Relaxed structures from a DFT study of these cases:
- a 2-atom Al cluster on TiN(111), with a full layer of NH in the places of the next N
- a single Al adatom on TiN(111), with a full layer of NH in the places of the next N
- a 3-atom Al cluster on TiN(111), with a full layer of NH in the places of the next N
- a 4-atom Al cluster on TiN(111), with a full layer of NH in the places of the next N
- a 5-atom Al cluster on TiN(111), with a full layer of NH in the places of the next N
- a 6-atom Al cluster on TiN(111), with a full layer of NH in the places of the next N

They can include metastable forms and reference structures, such as a clean host or a free molecule. Learned potentials proposed many of the starting structures, and made any amorphous part.

A slab (Al2H12N48O12Ti48, net moment 0.1 μB), relaxed in RPBE with the first 48 atoms held:
122
Lattice="10.3475 0 0 -5.1737 8.9612 0 0 0 28.9" pbc="T T F"
O 1.725 0 2
O 6.898 0 2
O -0.862 1.494 2
O 4.311 1.494 2
O 1.725 2.987 2
O 6.898 2.987 2
O -0.862 4.481 2
O 4.311 4.481 2
O -3.449 5.974 2
O 1.725 5.974 2
O -0.862 7.468 2
O 4.311 7.468 2
Ti 3.449 0 2.95
Ti 8.623 0 2.95
Ti 0.862 1.494 2.95
Ti 6.036 1.494 2.95
Ti -1.725 2.987 2.95
Ti 3.449 2.987 2.95
Ti 0.862 4.481 2.95
Ti 6.036 4.481 2.95
Ti -1.725 5.974 2.95
Ti 3.449 5.974 2.95
Ti -4.312 7.468 2.95
Ti 0.862 7.468 2.95
N 0 0 4.17
N 5.174 0 4.17
N 2.587 1.494 4.17
N 7.761 1.494 4.17
N 0 2.987 4.17
N 5.174 2.987 4.17
N -2.587 4.481 4.17
N 2.587 4.481 4.17
N 0 5.974 4.17
N 5.174 5.974 4.17
N -2.587 7.468 4.17
N 2.587 7.468 4.17
Ti 1.725 0 5.389
Ti 6.898 0 5.389
Ti -0.862 1.494 5.389
Ti 4.311 1.494 5.389
Ti 1.725 2.987 5.389
Ti 6.898 2.987 5.389
Ti -0.862 4.481 5.389
Ti 4.311 4.481 5.389
Ti -3.449 5.974 5.389
Ti 1.725 5.974 5.389
Ti -0.862 7.468 5.389
Ti 4.311 7.468 5.389
N 3.456 0.001 6.644
N 0.864 1.497 6.648
N 6.042 1.492 6.642
N -1.728 2.994 6.644
N 3.451 2.984 6.641
N 0.858 4.481 6.641
N 6.034 4.482 6.639
N -1.729 5.979 6.642
N 3.445 5.968 6.642
N 0.865 7.466 6.639
N 6.034 7.468 6.645
N 3.45 8.96 6.645
Ti 0.005 0.008 7.91
Ti 2.6 1.482 7.896
Ti 7.778 1.502 7.892
Ti -0.017 2.993 7.896
Ti 5.184 2.983 7.882
Ti 2.577 4.464 7.883
Ti 7.745 4.503 7.896
Ti -0.009 5.981 7.882
Ti 5.159 5.966 7.887
Ti -2.588 7.487 7.892
Ti 2.587 7.451 7.887
Ti 0.028 8.959 7.895
N 1.734 0.002 9.139
N 6.906 0.002 9.118
N -0.865 1.503 9.139
N 4.328 1.492 9.123
N 1.72 2.978 9.12
N 6.903 2.993 9.123
N -0.873 4.494 9.123
N 4.303 4.467 9.124
N -3.452 5.982 9.118
N 1.717 5.96 9.124
N -0.86 7.475 9.123
N 4.313 7.471 9.125
Ti 0.882 1.527 10.299
Ti 6.005 1.501 10.341
Ti 3.471 3.021 10.333
Ti 0.881 4.516 10.333
Ti -1.703 5.951 10.341
Ti 6.057 7.412 10.305
Ti 3.39 8.951 10.305
Ti 3.486 0 10.362
Ti -1.743 3.019 10.362
Ti 6.041 4.476 10.367
Ti 3.456 5.986 10.379
Ti 0.856 7.47 10.367
N 5.2 0.009 11.488
N 5.171 2.982 11.487
N -2.593 4.508 11.488
N 2.577 4.464 11.483
N -0.003 5.969 11.486
N 5.169 5.987 11.482
N 2.6 7.47 11.482
N 2.535 1.426 11.623
N -0.033 2.909 11.623
N 0.003 0.006 11.716
N 7.874 1.49 11.656
N -2.647 7.565 11.656
H 4.715 8.166 12.172
H 2.854 2.103 12.326
H 0.394 3.524 12.326
H 7.125 1.452 12.356
H -2.305 6.896 12.356
H 5.169 3.026 12.507
H 7.777 4.424 12.506
H 2.637 4.568 12.498
H 5.245 5.914 12.498
H 0.036 5.99 12.507
H 2.499 7.5 12.498
H -0.057 8.947 12.506
Al 1.733 0.044 12.729
Al -0.829 1.523 12.729

A slab (Al2H12N48O12Ti48), relaxed in PBEsol with the first 48 atoms held:
122
Lattice="10.3475 0 0 -5.1737 8.9612 0 0 0 28.9" pbc="T T F"
O 1.725 0 2
O 6.898 0 2
O -0.862 1.494 2
O 4.311 1.494 2
O 1.725 2.987 2
O 6.898 2.987 2
O -0.862 4.481 2
O 4.311 4.481 2
O -3.449 5.974 2
O 1.725 5.974 2
O -0.862 7.468 2
O 4.311 7.468 2
Ti 3.449 0 2.95
Ti 8.623 0 2.95
Ti 0.862 1.494 2.95
Ti 6.036 1.494 2.95
Ti -1.725 2.987 2.95
Ti 3.449 2.987 2.95
Ti 0.862 4.481 2.95
Ti 6.036 4.481 2.95
Ti -1.725 5.974 2.95
Ti 3.449 5.974 2.95
Ti -4.312 7.468 2.95
Ti 0.862 7.468 2.95
N 0 0 4.17
N 5.174 0 4.17
N 2.587 1.494 4.17
N 7.761 1.494 4.17
N 0 2.987 4.17
N 5.174 2.987 4.17
N -2.587 4.481 4.17
N 2.587 4.481 4.17
N 0 5.974 4.17
N 5.174 5.974 4.17
N -2.587 7.468 4.17
N 2.587 7.468 4.17
Ti 1.725 0 5.389
Ti 6.898 0 5.389
Ti -0.862 1.494 5.389
Ti 4.311 1.494 5.389
Ti 1.725 2.987 5.389
Ti 6.898 2.987 5.389
Ti -0.862 4.481 5.389
Ti 4.311 4.481 5.389
Ti -3.449 5.974 5.389
Ti 1.725 5.974 5.389
Ti -0.862 7.468 5.389
Ti 4.311 7.468 5.389
N 3.456 0.001 6.6
N 0.865 1.497 6.604
N 6.04 1.492 6.598
N -1.728 2.994 6.6
N 3.451 2.985 6.598
N 0.859 4.482 6.598
N 6.034 4.481 6.596
N -1.728 5.977 6.598
N 3.446 5.968 6.598
N 0.864 7.467 6.596
N 6.035 7.466 6.6
N 3.448 8.959 6.6
Ti 0.003 0.006 7.83
Ti 2.601 1.485 7.822
Ti 7.773 1.503 7.817
Ti -0.014 2.995 7.822
Ti 5.184 2.983 7.813
Ti 2.578 4.466 7.814
Ti 7.748 4.5 7.824
Ti -0.009 5.981 7.813
Ti 5.159 5.964 7.816
Ti -2.585 7.483 7.817
Ti 2.585 7.45 7.816
Ti 0.023 8.96 7.825
N 1.735 0 9.025
N 6.901 0.002 9.014
N -0.867 1.503 9.025
N 4.329 1.494 9.021
N 1.721 2.982 9.015
N 6.9 2.993 9.021
N -0.871 4.496 9.021
N 4.304 4.467 9.025
N -3.45 5.978 9.014
N 1.717 5.961 9.025
N -0.858 7.472 9.021
N 4.311 7.468 9.017
Ti 3.489 0.001 10.217
Ti 0.88 1.525 10.151
Ti 6.009 1.5 10.211
Ti -1.744 3.022 10.217
Ti 3.47 3.018 10.203
Ti 0.879 4.514 10.203
Ti 6.04 4.477 10.237
Ti -1.705 5.954 10.211
Ti 3.454 5.983 10.245
Ti 6.053 7.411 10.159
Ti 0.858 7.469 10.237
Ti 3.392 8.948 10.16
N 5.197 0.01 11.331
N 5.171 2.981 11.332
N -2.59 4.506 11.331
N 2.576 4.462 11.329
N -0.004 5.969 11.332
N 5.171 5.995 11.325
N 2.606 7.476 11.325
N 2.531 1.424 11.444
N -0.032 2.904 11.444
N 0.005 0.008 11.51
N 7.879 1.488 11.477
N -2.651 7.567 11.477
H 4.711 8.159 11.967
H 7.131 1.444 12.189
H 2.842 2.102 12.16
H 0.399 3.513 12.16
H -2.315 6.898 12.189
H 2.642 4.577 12.345
H 5.257 5.924 12.344
H 2.502 7.515 12.344
H 5.168 3.027 12.355
H 7.787 4.409 12.351
H 0.037 5.99 12.355
H -0.076 8.949 12.351
Al 1.72 0.044 12.513
Al -0.822 1.512 12.514

A slab (Al2H12N48O12Ti48), relaxed in RPBE with the first 48 atoms held:
122
Lattice="10.3475 0 0 -5.1737 8.9612 0 0 0 28.9" pbc="T T F"
O 1.725 0 2
O 6.898 0 2
O -0.862 1.494 2
O 4.311 1.494 2
O 1.725 2.987 2
O 6.898 2.987 2
O -0.862 4.481 2
O 4.311 4.481 2
O -3.449 5.974 2
O 1.725 5.974 2
O -0.862 7.468 2
O 4.311 7.468 2
Ti 3.449 0 2.95
Ti 8.623 0 2.95
Ti 0.862 1.494 2.95
Ti 6.036 1.494 2.95
Ti -1.725 2.987 2.95
Ti 3.449 2.987 2.95
Ti 0.862 4.481 2.95
Ti 6.036 4.481 2.95
Ti -1.725 5.974 2.95
Ti 3.449 5.974 2.95
Ti -4.312 7.468 2.95
Ti 0.862 7.468 2.95
N 0 0 4.17
N 5.174 0 4.17
N 2.587 1.494 4.17
N 7.761 1.494 4.17
N 0 2.987 4.17
N 5.174 2.987 4.17
N -2.587 4.481 4.17
N 2.587 4.481 4.17
N 0 5.974 4.17
N 5.174 5.974 4.17
N -2.587 7.468 4.17
N 2.587 7.468 4.17
Ti 1.725 0 5.389
Ti 6.898 0 5.389
Ti -0.862 1.494 5.389
Ti 4.311 1.494 5.389
Ti 1.725 2.987 5.389
Ti 6.898 2.987 5.389
Ti -0.862 4.481 5.389
Ti 4.311 4.481 5.389
Ti -3.449 5.974 5.389
Ti 1.725 5.974 5.389
Ti -0.862 7.468 5.389
Ti 4.311 7.468 5.389
N 8.628 0.002 6.639
N 0.868 1.494 6.642
N 6.04 1.494 6.646
N -1.719 2.986 6.639
N 3.447 2.99 6.646
N 0.861 4.486 6.639
N 6.033 4.476 6.642
N -1.729 5.97 6.639
N 3.445 5.978 6.639
N 0.86 7.473 6.642
N 6.035 7.462 6.639
N -1.726 8.958 6.646
Ti 5.167 0.012 7.9
Ti 2.6 1.494 7.9
Ti 7.78 1.494 7.893
Ti 0.014 2.993 7.885
Ti 5.167 2.976 7.9
Ti 2.577 4.497 7.893
Ti 7.758 4.466 7.885
Ti -0.012 5.984 7.885
Ti 5.162 5.965 7.885
Ti -2.596 7.451 7.893
Ti 2.585 7.483 7.885
Ti -5.16 8.956 7.885
N 6.901 0.006 9.123
N -0.847 1.494 9.124
N 1.728 2.992 9.123
N 6.901 2.982 9.123
N -0.862 4.481 9.123
N 4.305 4.48 9.123
N 1.717 5.988 9.124
N 6.89 5.96 9.124
N -0.869 7.469 9.123
N 4.311 7.468 9.123
N -3.445 8.956 9.123
N 4.311 1.494 9.153
Ti 0.836 1.494 10.329
Ti 6.089 1.494 10.342
Ti 3.423 3.034 10.342
Ti 6.049 4.504 10.329
Ti 0.876 7.445 10.329
Ti -1.751 8.915 10.342
Ti -1.723 2.991 10.375
Ti 0.858 4.481 10.375
Ti -1.722 5.971 10.375
Ti 3.451 5.978 10.375
Ti 6.032 7.468 10.375
Ti 3.451 8.958 10.375
N 0.012 0.005 11.478
N 7.776 1.494 11.48
N 0.012 2.982 11.478
N 2.579 4.495 11.48
N 7.75 4.473 11.478
N -0.001 5.987 11.478
N 5.173 5.962 11.478
N -2.595 7.454 11.48
N 2.577 7.475 11.478
N 5.138 0.063 11.617
N 2.659 1.494 11.617
N 5.138 2.925 11.617
H 1.943 1.494 12.353
H 5.496 3.544 12.352
H 0.322 8.404 12.352
H 7.755 1.494 12.501
H -0.038 2.989 12.498
H -2.566 4.512 12.498
H 2.59 4.476 12.501
H 0.016 5.941 12.498
H 5.191 6.008 12.498
H 2.608 7.436 12.498
H -2.584 7.472 12.501
H 5.136 8.959 12.498
Al 4.312 1.494 12.631
Al 4.309 1.494 15.434

A slab (Al2H12N48O12Ti48), relaxed in PBEsol with the first 48 atoms held:
122
Lattice="10.3475 0 0 -5.1737 8.9612 0 0 0 28.9" pbc="T T F"
O 1.725 0 2
O 6.898 0 2
O -0.862 1.494 2
O 4.311 1.494 2
O 1.725 2.987 2
O 6.898 2.987 2
O -0.862 4.481 2
O 4.311 4.481 2
O -3.449 5.974 2
O 1.725 5.974 2
O -0.862 7.468 2
O 4.311 7.468 2
Ti 3.449 0 2.95
Ti 8.623 0 2.95
Ti 0.862 1.494 2.95
Ti 6.036 1.494 2.95
Ti -1.725 2.987 2.95
Ti 3.449 2.987 2.95
Ti 0.862 4.481 2.95
Ti 6.036 4.481 2.95
Ti -1.725 5.974 2.95
Ti 3.449 5.974 2.95
Ti -4.312 7.468 2.95
Ti 0.862 7.468 2.95
N 0 0 4.17
N 5.174 0 4.17
N 2.587 1.494 4.17
N 7.761 1.494 4.17
N 0 2.987 4.17
N 5.174 2.987 4.17
N -2.587 4.481 4.17
N 2.587 4.481 4.17
N 0 5.974 4.17
N 5.174 5.974 4.17
N -2.587 7.468 4.17
N 2.587 7.468 4.17
Ti 1.725 0 5.389
Ti 6.898 0 5.389
Ti -0.862 1.494 5.389
Ti 4.311 1.494 5.389
Ti 1.725 2.987 5.389
Ti 6.898 2.987 5.389
Ti -0.862 4.481 5.389
Ti 4.311 4.481 5.389
Ti -3.449 5.974 5.389
Ti 1.725 5.974 5.389
Ti -0.862 7.468 5.389
Ti 4.311 7.468 5.389
N 8.628 0.001 6.593
N 0.867 1.494 6.596
N 6.04 1.494 6.6
N -1.719 2.986 6.593
N 3.447 2.991 6.6
N 0.861 4.486 6.593
N 6.034 4.477 6.596
N -1.728 5.97 6.593
N 3.446 5.978 6.593
N 0.86 7.471 6.596
N 6.034 7.463 6.593
N -1.727 8.958 6.6
Ti 5.168 0.01 7.82
Ti 2.598 1.494 7.82
Ti 7.779 1.494 7.815
Ti 0.013 2.993 7.809
Ti 5.168 2.978 7.82
Ti 2.578 4.497 7.815
Ti 7.759 4.467 7.809
Ti -0.011 5.983 7.809
Ti 5.163 5.966 7.809
Ti -2.596 7.452 7.815
Ti 2.585 7.481 7.809
Ti -5.161 8.956 7.809
N 6.903 0.004 9.015
N -0.847 1.494 9.019
N 4.311 1.494 9.041
N 1.726 2.993 9.015
N 6.903 2.983 9.015
N -0.862 4.481 9.018
N 4.306 4.483 9.015
N 1.717 5.987 9.019
N 6.891 5.961 9.019
N -0.868 7.466 9.015
N 4.311 7.468 9.018
N -3.448 8.956 9.015
Ti 0.837 1.494 10.192
Ti 6.094 1.494 10.193
Ti -1.722 2.991 10.237
Ti 3.42 3.037 10.193
Ti 0.858 4.482 10.238
Ti 6.049 4.503 10.192
Ti -1.723 5.97 10.237
Ti 3.451 5.979 10.237
Ti 0.875 7.446 10.192
Ti 6.032 7.467 10.238
Ti -1.754 8.911 10.193
Ti 3.452 8.958 10.238
N 0.013 0.006 11.317
N 7.773 1.494 11.317
N 0.013 2.981 11.317
N 2.581 4.492 11.317
N 7.749 4.473 11.317
N -0.001 5.988 11.317
N 5.173 5.96 11.317
N -2.593 7.457 11.317
N 2.575 7.476 11.316
N 5.137 0.064 11.432
N 2.661 1.494 11.432
N 5.137 2.924 11.432
H 1.949 1.494 12.181
H 5.494 3.54 12.18
H 0.32 8.409 12.18
H 10.307 -0.001 12.339
H 7.738 1.494 12.341
H -0.041 2.987 12.339
H -2.567 4.516 12.339
H 2.599 4.462 12.341
H 0.019 5.94 12.339
H 5.194 6.009 12.339
H 2.607 7.433 12.339
H -2.576 7.486 12.341
Al 4.312 1.494 12.417
Al 4.349 1.5 15.184

A slab (Al3H12N48O12Ti48), relaxed in r2SCAN+rVV10 with the first 48 atoms held:
123
Lattice="10.3475 0 0 -5.1737 8.9612 0 0 0 28.9" pbc="T T F"
O 1.725 0 2
O 6.898 0 2
O -0.862 1.494 2
O 4.311 1.494 2
O 1.725 2.987 2
O 6.898 2.987 2
O -0.862 4.481 2
O 4.311 4.481 2
O -3.449 5.974 2
O 1.725 5.974 2
O -0.862 7.468 2
O 4.311 7.468 2
Ti 3.449 0 2.95
Ti 8.623 0 2.95
Ti 0.862 1.494 2.95
Ti 6.036 1.494 2.95
Ti -1.725 2.987 2.95
Ti 3.449 2.987 2.95
Ti 0.862 4.481 2.95
Ti 6.036 4.481 2.95
Ti -1.725 5.974 2.95
Ti 3.449 5.974 2.95
Ti -4.312 7.468 2.95
Ti 0.862 7.468 2.95
N 0 0 4.17
N 5.174 0 4.17
N 2.587 1.494 4.17
N 7.761 1.494 4.17
N 0 2.987 4.17
N 5.174 2.987 4.17
N -2.587 4.481 4.17
N 2.587 4.481 4.17
N 0 5.974 4.17
N 5.174 5.974 4.17
N -2.587 7.468 4.17
N 2.587 7.468 4.17
Ti 1.725 0 5.389
Ti 6.898 0 5.389
Ti -0.862 1.494 5.389
Ti 4.311 1.494 5.389
Ti 1.725 2.987 5.389
Ti 6.898 2.987 5.389
Ti -0.862 4.481 5.389
Ti 4.311 4.481 5.389
Ti -3.449 5.974 5.389
Ti 1.725 5.974 5.389
Ti -0.862 7.468 5.389
Ti 4.311 7.468 5.389
N 8.617 0.006 6.615
N 0.856 1.491 6.613
N 6.028 1.494 6.614
N -1.724 2.987 6.613
N 3.444 2.982 6.616
N 0.866 4.479 6.618
N 6.044 4.477 6.619
N -1.713 5.975 6.619
N 3.452 5.978 6.619
N -4.308 7.469 6.616
N 0.861 7.474 6.617
N -1.729 8.959 6.615
Ti 7.742 1.508 7.841
Ti 0 2.979 7.844
Ti 5.162 2.99 7.845
Ti -2.578 7.454 7.845
Ti 2.579 7.477 7.847
Ti 5.158 8.957 7.843
Ti 5.157 0.009 7.856
Ti 2.566 1.477 7.85
Ti -2.561 4.492 7.856
Ti 2.597 4.483 7.859
Ti 0.035 5.98 7.859
Ti 5.196 5.966 7.856
N -0.852 4.483 9.049
N 6.889 0.012 9.058
N 4.305 1.487 9.057
N 9.474 1.494 9.059
N 1.729 2.988 9.061
N 6.893 2.994 9.054
N 4.317 4.477 9.055
N -3.425 5.974 9.072
N 1.724 5.981 9.068
N -0.86 7.465 9.058
N 4.314 7.459 9.051
N -3.451 8.957 9.054
Ti 8.64 0.032 10.245
Ti 3.472 2.931 10.224
Ti -1.708 2.96 10.245
Ti 6.058 4.441 10.205
Ti 0.808 4.46 10.226
Ti -1.695 5.975 10.243
Ti 3.447 5.99 10.159
Ti -4.288 7.531 10.219
Ti 3.467 0.021 10.258
Ti 0.868 1.504 10.296
Ti 6.054 1.462 10.264
Ti 0.842 7.504 10.27
N 5.16 0.017 11.393
N 2.581 1.496 11.385
N 7.754 1.5 11.385
N 0.001 2.993 11.385
N 5.155 8.939 11.378
N 7.717 4.55 11.504
N 0.126 5.965 11.545
N -2.654 7.358 11.549
N 2.565 7.378 11.51
N 5.108 3.114 11.552
N 2.631 4.505 11.613
N 5.159 5.965 11.582
H 2.176 3.704 12.064
H 4.776 6.788 12.058
H 5.516 2.469 12.233
H 7.993 3.872 12.216
H 2.884 8.048 12.213
H -0.578 5.943 12.285
H -2.324 8.018 12.256
H 0.074 0.087 12.386
H 2.656 1.48 12.399
H 7.814 1.471 12.4
H -0.05 2.992 12.401
H 0.03 8.927 12.407
Al 4.36 4.527 12.641
Al 6.899 5.911 12.585
Al 1.772 5.994 12.575

A slab (Al3H12N48O12Ti48), relaxed in r2SCAN+rVV10 with the first 48 atoms held:
123
Lattice="10.3475 0 0 -5.1737 8.9612 0 0 0 28.9" pbc="T T F"
O 1.725 0 2
O 6.898 0 2
O -0.862 1.494 2
O 4.311 1.494 2
O 1.725 2.987 2
O 6.898 2.987 2
O -0.862 4.481 2
O 4.311 4.481 2
O -3.449 5.974 2
O 1.725 5.974 2
O -0.862 7.468 2
O 4.311 7.468 2
Ti 3.449 0 2.95
Ti 8.623 0 2.95
Ti 0.862 1.494 2.95
Ti 6.036 1.494 2.95
Ti -1.725 2.987 2.95
Ti 3.449 2.987 2.95
Ti 0.862 4.481 2.95
Ti 6.036 4.481 2.95
Ti -1.725 5.974 2.95
Ti 3.449 5.974 2.95
Ti -4.312 7.468 2.95
Ti 0.862 7.468 2.95
N 0 0 4.17
N 5.174 0 4.17
N 2.587 1.494 4.17
N 7.761 1.494 4.17
N 0 2.987 4.17
N 5.174 2.987 4.17
N -2.587 4.481 4.17
N 2.587 4.481 4.17
N 0 5.974 4.17
N 5.174 5.974 4.17
N -2.587 7.468 4.17
N 2.587 7.468 4.17
Ti 1.725 0 5.389
Ti 6.898 0 5.389
Ti -0.862 1.494 5.389
Ti 4.311 1.494 5.389
Ti 1.725 2.987 5.389
Ti 6.898 2.987 5.389
Ti -0.862 4.481 5.389
Ti 4.311 4.481 5.389
Ti -3.449 5.974 5.389
Ti 1.725 5.974 5.389
Ti -0.862 7.468 5.389
Ti 4.311 7.468 5.389
N 8.629 0.003 6.617
N 0.865 1.498 6.618
N 6.043 1.49 6.619
N -1.72 2.992 6.618
N 3.447 2.99 6.616
N 0.859 4.487 6.616
N 6.031 4.481 6.617
N -1.73 5.97 6.616
N 3.445 5.981 6.615
N 0.864 7.466 6.615
N 6.03 7.466 6.618
N -1.725 8.953 6.619
Ti 2.578 4.496 7.842
Ti -0.016 5.98 7.845
Ti 2.59 7.484 7.845
Ti 0.003 8.957 7.844
Ti 0.016 0.002 7.851
Ti 2.595 1.482 7.854
Ti 7.786 1.505 7.858
Ti 0.014 3.002 7.856
Ti 5.181 2.975 7.854
Ti 7.751 4.469 7.85
Ti 5.154 5.97 7.856
Ti -2.61 7.452 7.858
N 4.312 1.493 9.043
N 6.907 0.004 9.056
N -0.853 1.492 9.054
N 1.724 2.984 9.053
N 6.904 2.985 9.071
N -0.872 4.483 9.066
N 4.315 4.48 9.053
N 1.717 5.987 9.061
N 6.895 5.965 9.054
N -0.87 7.462 9.056
N 4.315 7.477 9.066
N -3.449 8.955 9.071
Ti 0.807 1.508 10.231
Ti 6.044 1.457 10.196
Ti 3.428 3.025 10.167
Ti 6.051 4.536 10.231
Ti -1.7 5.965 10.227
Ti -1.697 8.936 10.196
Ti 3.445 8.935 10.227
Ti -1.688 2.976 10.273
Ti 0.86 4.476 10.293
Ti 3.455 5.975 10.293
Ti 0.883 7.432 10.253
Ti 6.028 7.431 10.273
N 0.027 2.983 11.39
N 2.599 4.46 11.377
N 5.165 5.949 11.39
N -0.021 5.988 11.392
N 2.585 7.493 11.392
N 5.118 0.096 11.512
N 7.695 1.548 11.508
N -2.601 7.552 11.508
N 0.134 0.004 11.551
N 2.634 1.498 11.608
N 5.147 2.949 11.608
N 7.691 4.367 11.551
H 2.146 2.279 12.059
H 4.715 3.762 12.059
H 7.858 0.838 12.223
H -2.068 7.056 12.224
H 0.324 8.4 12.199
H -2.256 4.945 12.29
H 4.607 8.908 12.29
H -0.084 2.963 12.402
H 2.561 4.526 12.392
H 0.076 5.91 12.401
H 5.236 6.034 12.402
H 2.603 7.369 12.401
Al 4.347 1.432 12.638
Al 6.88 2.921 12.579
Al -3.382 8.945 12.579

A slab (Al3H12N48O12Ti48), relaxed in r2SCAN+rVV10 with the first 48 atoms held:
123
Lattice="10.3475 0 0 -5.1737 8.9612 0 0 0 28.9" pbc="T T F"
O 1.725 0 2
O 6.898 0 2
O -0.862 1.494 2
O 4.311 1.494 2
O 1.725 2.987 2
O 6.898 2.987 2
O -0.862 4.481 2
O 4.311 4.481 2
O -3.449 5.974 2
O 1.725 5.974 2
O -0.862 7.468 2
O 4.311 7.468 2
Ti 3.449 0 2.95
Ti 8.623 0 2.95
Ti 0.862 1.494 2.95
Ti 6.036 1.494 2.95
Ti -1.725 2.987 2.95
Ti 3.449 2.987 2.95
Ti 0.862 4.481 2.95
Ti 6.036 4.481 2.95
Ti -1.725 5.974 2.95
Ti 3.449 5.974 2.95
Ti -4.312 7.468 2.95
Ti 0.862 7.468 2.95
N 0 0 4.17
N 5.174 0 4.17
N 2.587 1.494 4.17
N 7.761 1.494 4.17
N 0 2.987 4.17
N 5.174 2.987 4.17
N -2.587 4.481 4.17
N 2.587 4.481 4.17
N 0 5.974 4.17
N 5.174 5.974 4.17
N -2.587 7.468 4.17
N 2.587 7.468 4.17
Ti 1.725 0 5.389
Ti 6.898 0 5.389
Ti -0.862 1.494 5.389
Ti 4.311 1.494 5.389
Ti 1.725 2.987 5.389
Ti 6.898 2.987 5.389
Ti -0.862 4.481 5.389
Ti 4.311 4.481 5.389
Ti -3.449 5.974 5.389
Ti 1.725 5.974 5.389
Ti -0.862 7.468 5.389
Ti 4.311 7.468 5.389
N 3.458 0 6.61
N 0.865 1.499 6.616
N 6.043 1.492 6.609
N -1.729 2.995 6.61
N 3.454 2.983 6.609
N 0.857 4.483 6.609
N 6.032 4.479 6.608
N -1.729 5.979 6.609
N 3.444 5.965 6.609
N 0.863 7.464 6.608
N 6.034 7.464 6.612
N 3.447 8.958 6.612
Ti 0.003 0.005 7.84
Ti 2.604 1.481 7.842
Ti 7.78 1.499 7.839
Ti -0.02 2.996 7.842
Ti 5.184 2.978 7.839
Ti 2.573 4.457 7.834
Ti 7.748 4.501 7.843
Ti -0.014 5.978 7.839
Ti 5.158 5.963 7.832
Ti 2.585 7.449 7.832
Ti -2.592 7.487 7.839
Ti 0.024 8.96 7.843
N 6.904 -0.001 9.047
N 1.719 2.977 9.047
N -3.453 5.979 9.047
N 4.309 7.464 9.042
N 1.734 0.001 9.061
N -0.866 1.502 9.061
N 4.327 1.49 9.057
N 6.903 2.993 9.056
N -0.873 4.492 9.057
N 4.303 4.469 9.056
N 1.718 5.961 9.056
N -0.859 7.475 9.056
Ti 0.882 1.529 10.173
Ti 3.471 3.013 10.248
Ti 0.873 4.512 10.248
Ti 6.045 7.418 10.199
Ti 3.401 8.944 10.199
Ti 3.51 0.001 10.261
Ti 6.011 1.502 10.253
Ti -1.754 3.04 10.262
Ti 6.034 4.484 10.288
Ti -1.705 5.957 10.253
Ti 3.449 5.974 10.29
Ti 0.866 7.467 10.288
N 5.204 0.008 11.376
N 5.173 2.981 11.371
N -2.596 4.511 11.376
N 2.572 4.455 11.369
N -0.005 5.97 11.371
N 5.168 5.993 11.364
N 2.606 7.472 11.364
N 2.522 1.416 11.491
N 7.874 1.483 11.515
N -0.035 2.892 11.491
N -2.652 7.56 11.515
N 5.169 8.954 11.553
H 4.706 8.15 12.009
H 7.152 1.395 12.234
H 2.789 2.094 12.208
H 0.418 3.463 12.208
H -2.369 6.891 12.234
H 5.167 3.03 12.385
H 7.763 4.444 12.39
H 2.64 4.576 12.376
H 0.038 5.991 12.385
H 5.229 5.975 12.381
H 2.559 7.516 12.381
H -0.033 8.946 12.39
Al 1.741 0.026 12.56
Al -0.848 1.521 12.561
Al 5.1 8.833 14.493
